Relaxed crystal structures

ZnMn2O4 (I41/a), relaxed in PBE:
{"group": "I4_1/a", "origin": 2, "cell": {"a": 6.144, "c": 8.088}, "sites": [["Zn", "4a", 0, 0.25, 0.125], ["Mn", "8d", 0, 0, 0.5], ["O", "16f", 0.0255, -0.0176, 0.2649]]}

Cu2Mn5O12 (P-1), relaxed in PBE:
{"group": "P-1", "cell": {"a": 5.688, "b": 7.558, "c": 5.666, "alpha": 93.27, "beta": 120.36, "gamma": 100.78}, "sites": [["Mn", "1d", 0.5, 0, 0], ["Mn", "2i", 0.3268, 0.3322, -0.0008], ["Mn", "2i", 0.8351, 0.3301, -0.0031], ["Cu", "2i", 0.2278, 0.0487, 0.4339], ["O", "2i", 0.1603, 0.2533, 0.1933], ["O", "2i", 0.3708, 0.9095, 0.2398], ["O", "2i", 0.8248, 0.91, 0.2406], ["O", "2i", 0.6593, 0.2419, 0.1963], ["O", "2i", 0.494, 0.5748, 0.1972], ["O", "2i", -0.0022, 0.5776, 0.2029]]}
